Relaxed surfaces of Zn4Sb7Bi (P21)

Miller indices refer to the conventional cell with roughly a = 6.0 Å, b = 21.1 Å, c = 6.0 Å, beta = 89.9°. A slab's termination, or an adsorbate's site, needn't be the most stable one. Unless it was free, the lattice is the bulk crystal's, which may come from another functional.

A (010) slab (2 Bi, 14 Sb and 8 Zn atoms), relaxed in r2SCAN+rVV10 with the first 12 atoms held:
24
Lattice="5.9546 0 0 0.0062 5.9482 0 0 0 33.5878" pbc="T T F"
Sb 4.966 3.957 12.475
Zn 0.905 2.098 12.575
Sb 5.883 0.13 14.048
Sb 2.894 2.898 14.099
Zn 3.937 0.986 15.555
Bi 2.003 5.029 15.813
Sb 4.972 1.922 17.774
Zn 0.854 3.792 17.937
Sb 2.853 2.822 19.37
Sb 0.074 5.808 19.422
Zn 2.041 0.843 20.905
Sb 3.904 4.896 21.003
Sb 1.162 4.19 7.035
Zn 5.394 2.41 7.836
Sb 3.065 3.145 8.804
Sb 5.922 0.073 8.878
Zn 3.909 5.092 10.356
Sb 2.055 1.052 10.459
Sb 0.989 1.982 23.022
Zn 5.04 3.834 23.117
Sb 0.022 5.843 24.602
Sb 3.082 3.005 24.66
Zn 2.344 5.307 25.648
Bi 4.151 1.115 26.549

A (101) slab (6 Bi, 42 Sb and 24 Zn atoms), relaxed in r2SCAN+rVV10:
72
Lattice="8.4121 0 0 0 21.0888 0 0 0 27.1036" pbc="T T F"
Sb 3.558 3.812 7.216
Sb 7.719 6.048 7.401
Zn 5.17 5.703 7.879
Zn 1.189 4.389 8.061
Bi 1.506 20.16 8.351
Sb 6.457 1.095 8.454
Sb 4.026 13.441 8.891
Sb 0.024 13.527 8.886
Sb 4.193 7.86 9.08
Zn 2.087 9.382 9.104
Zn 6.28 12.159 9.146
Sb 7.929 18.212 9.163
Sb 0.026 7.816 9.399
Sb 0.278 2.354 9.601
Sb 4.346 2.536 9.601
Sb 1.988 11.811 9.97
Sb 3.65 19.401 10.007
Bi 6.26 9.597 10.09
Zn 6.286 20.082 10.051
Zn 2.459 0.87 10.468
Zn 7.531 14.664 11.11
Sb 4.839 14.979 11.152
Sb 3.499 6.277 11.351
Sb 0.598 16.876 11.383
Zn 3.243 17.124 11.385
Zn 5.108 4.165 11.528
Zn 0.844 6.377 11.525
Sb 7.778 4.19 11.595
Zn 2.044 11.835 12.583
Zn 6.265 9.348 12.777
Bi 6.276 20.241 12.835
Sb 2.245 1.113 13.079
Sb 8.318 13.254 13.215
Sb 4.001 13.4 13.36
Sb 4.289 7.857 13.537
Sb 8.393 7.957 13.466
Sb 4.114 18.401 13.567
Sb 0.01 18.501 13.638
Sb 4.402 2.856 13.743
Sb 0.086 2.709 13.889
Sb 6.158 11.658 14.024
Bi 2.127 9.696 14.269
Zn 2.138 19.892 14.326
Zn 6.359 1.291 14.521
Sb 0.625 14.734 15.509
Zn 3.295 14.71 15.576
Zn 7.559 16.922 15.578
Sb 7.805 6.331 15.72
Zn 5.16 6.58 15.718
Sb 4.904 16.821 15.753
Zn 0.872 4.119 15.993
Sb 3.564 4.435 15.952
Zn 5.944 11.415 16.635
Bi 2.143 20.141 17.013
Sb 6.415 1.267 17.133
Sb 4.753 8.857 17.097
Zn 2.117 9.538 17.053
Sb 8.125 12.899 17.503
Sb 4.057 13.08 17.503
Sb 8.377 18.36 17.705
Sb 0.474 7.667 17.94
Zn 2.123 1.614 17.957
Sb 4.21 18.404 18.024
Zn 6.316 19.926 18
Sb 4.377 2.897 18.213
Sb 8.38 2.982 18.218
Sb 1.946 11.639 18.649
Bi 6.897 9.615 18.753
Zn 7.214 14.933 19.043
Zn 3.233 16.247 19.225
Sb 0.684 16.593 19.702
Sb 4.845 14.356 19.887

A (010) slab (2 Bi, 14 Sb and 8 Zn atoms), relaxed in r2SCAN+rVV10 with the first 12 atoms held:
24
Lattice="5.9546 0 0 0.0062 5.9482 0 0 0 33.532" pbc="T T F"
Sb 0.989 4.026 12.529
Zn 5.106 2.157 12.692
Sb 3.108 3.126 14.124
Sb 5.887 0.14 14.177
Zn 3.92 5.105 15.66
Sb 2.057 1.052 15.758
Sb 4.966 3.957 17.774
Zn 0.905 2.098 17.874
Sb 5.883 0.13 19.348
Sb 2.894 2.898 19.398
Zn 3.937 0.986 20.854
Bi 2.003 5.029 21.112
Sb 1.18 1.818 7.022
Zn 5.352 3.539 7.818
Sb 0.115 5.872 8.781
Sb 3.011 3.017 8.852
Zn 2.02 4.973 10.308
Bi 3.969 0.921 10.565
Sb 4.974 1.919 23.077
Zn 0.85 3.8 23.235
Sb 2.897 2.897 24.674
Sb 0.027 5.78 24.745
Zn 2.354 0.561 25.715
Sb 4.084 4.731 26.517

A (031) slab (6 Bi, 42 Sb and 24 Zn atoms), relaxed in r2SCAN+rVV10 with the first 26 atoms held:
72
Lattice="5.9546 0 0 0.0187 27.6254 0 0 0 27.8253" pbc="T T F"
Sb 2.84 0.156 11.514
Sb 5.887 14.117 11.771
Zn 3.914 12.349 11.978
Zn 3.931 5.724 12.188
Zn 5.106 16.553 12.351
Sb 4.96 9.994 12.467
Sb 0.078 21.887 12.634
Sb 2.888 8.071 12.708
Zn 2.024 20.184 12.954
Sb 1.001 24.458 13.237
Sb 2.057 13.499 13.488
Sb 0.989 17.885 13.673
Sb 0.062 2.044 13.827
Sb 3.108 16.086 14.016
Sb 3.891 0.249 14.152
Sb 4.966 4.634 14.337
Bi 3.964 21.217 14.575
Zn 5.062 25.582 14.72
Sb 5.883 10.163 15.103
Sb 3.073 23.903 15.094
Bi 1.997 8.138 15.442
Zn 2.035 1.547 15.536
Zn 0.905 12.559 15.653
Zn 0.848 5.717 15.869
Sb 2.847 3.998 16.055
Sb 5.893 17.959 16.311
Sb 0.133 10.137 6.883
Sb 4.976 6.059 7.837
Sb 5.928 18.174 7.792
Sb 2.636 4.409 7.946
Zn 4.266 8.587 7.996
Zn 5.309 12.225 8.134
Sb 1.159 20.623 8.504
Zn 3.939 2.332 8.57
Sb 2.002 9.665 8.93
Zn 1.725 16.614 8.869
Sb 0.986 14.059 9.125
Sb 0.168 25.583 9.148
Sb 3.071 12.238 9.492
Sb 5.144 0.549 9.955
Bi 4.078 17.395 9.977
Zn 5.182 21.453 10.045
Sb 4.245 23.903 10.192
Sb 5.801 6.337 10.494
Sb 3.05 20.015 10.547
Bi 1.993 4.361 10.795
Zn 2.157 25.294 11.015
Zn 0.892 8.7 11.1
Zn 0.909 1.965 11.352
Zn 3.996 16.11 16.479
Zn 3.936 9.578 16.752
Zn 5.176 20.419 16.904
Sb 4.949 13.767 17.075
Sb 0.054 25.719 17.181
Sb 2.809 11.89 17.323
Sb 1.28 21.822 17.647
Zn 2.186 24.282 17.64
Sb 1.024 0.632 17.773
Sb 2.254 17.55 17.857
Sb 0.053 5.917 18.348
Sb 3.937 4.074 18.692
Sb 3.163 20.145 18.704
Zn 4.71 1.504 18.795
Sb 4.968 8.503 18.899
Zn 0.941 15.838 19.222
Bi 4.103 25.12 19.323
Zn 2.314 5.927 19.688
Zn 1.279 9.521 19.848
Sb 5.521 13.814 19.846
Sb 2.856 0.062 19.903
Bi 2.004 12.139 20.078
Sb 3.118 8.002 20.962

A (130) slab (6 Bi, 42 Sb and 24 Zn atoms), relaxed in r2SCAN+rVV10 with the first 28 atoms held:
72
Lattice="5.9482 0 0 -0.0187 27.6379 0 0 0 27.9382" pbc="T T F"
Zn 2.093 8.158 11.412
Sb 0.124 9.912 11.621
Sb 3.034 23.667 11.774
Zn 4.946 25.454 11.918
Zn 5.103 4.522 12.279
Zn 3.837 21.22 12.306
Sb 4.027 0.178 12.563
Sb 2.813 15.933 12.746
Sb 0.14 2.116 12.825
Zn 0.833 17.628 13.121
Sb 1.915 13.345 13.333
Bi 0.905 24.398 13.564
Sb 1.98 19.919 13.688
Sb 2.895 8.035 13.914
Sb 5.805 21.714 14.002
Bi 5.025 9.921 14.341
Sb 3.956 5.458 14.445
Sb 4.888 16.501 14.602
Zn 3.786 12.283 14.838
Sb 3.129 0.025 15.212
Sb 5.802 13.922 15.201
Sb 1.054 1.949 15.468
Zn 0.983 8.471 15.653
Zn 2.143 25.277 15.812
Zn 2.099 4.309 15.956
Sb 0.13 6.063 16.165
Sb 3.041 19.819 16.317
Zn 4.952 21.605 16.461
Sb 2.857 0.005 6.827
Zn 4.558 1.635 7.928
Sb 2.962 19.675 7.949
Sb 3.967 4.192 7.962
Sb 0.438 5.726 8.125
Zn 3.595 25.575 8.139
Sb 1.757 17.209 8.59
Zn 5.074 7.816 8.697
Bi 0.988 0.638 8.956
Zn 1.144 21.195 9.024
Sb 1.947 23.744 9.141
Sb 2.805 12.148 9.19
Sb 5.842 25.603 9.482
Sb 3.79 9.578 10.018
Sb 4.823 20.319 10.05
Zn 3.651 16.407 10.174
Bi 4.717 13.898 10.293
Sb 3.183 3.878 10.63
Sb 5.824 17.788 10.658
Sb 1.071 5.783 10.89
Zn 0.887 12.361 11.098
Zn 2.163 1.513 11.255
Zn 5.119 0.647 16.828
Zn 3.762 17.344 16.841
Sb 4.044 23.982 17.135
Sb 2.872 12.046 17.295
Sb 0.197 25.905 17.41
Sb 1.667 15.93 17.618
Zn 0.74 13.487 17.786
Sb 1.884 9.505 17.881
Bi 0.713 20.203 17.994
Sb 2.934 4.154 18.434
Sb 5.705 17.506 18.755
Bi 5.035 6.061 18.913
Zn 4.142 8.681 18.915
Sb 3.972 1.572 18.988
Sb 4.784 12.621 19.338
Zn 2.136 21.949 19.357
Zn 0.741 4.035 19.834
Zn 1.696 0.539 19.945
Sb 3.439 24.053 19.903
Sb 0.04 10.159 19.991
Sb 1.036 25.617 20.066
Sb 5.791 2.011 21.104
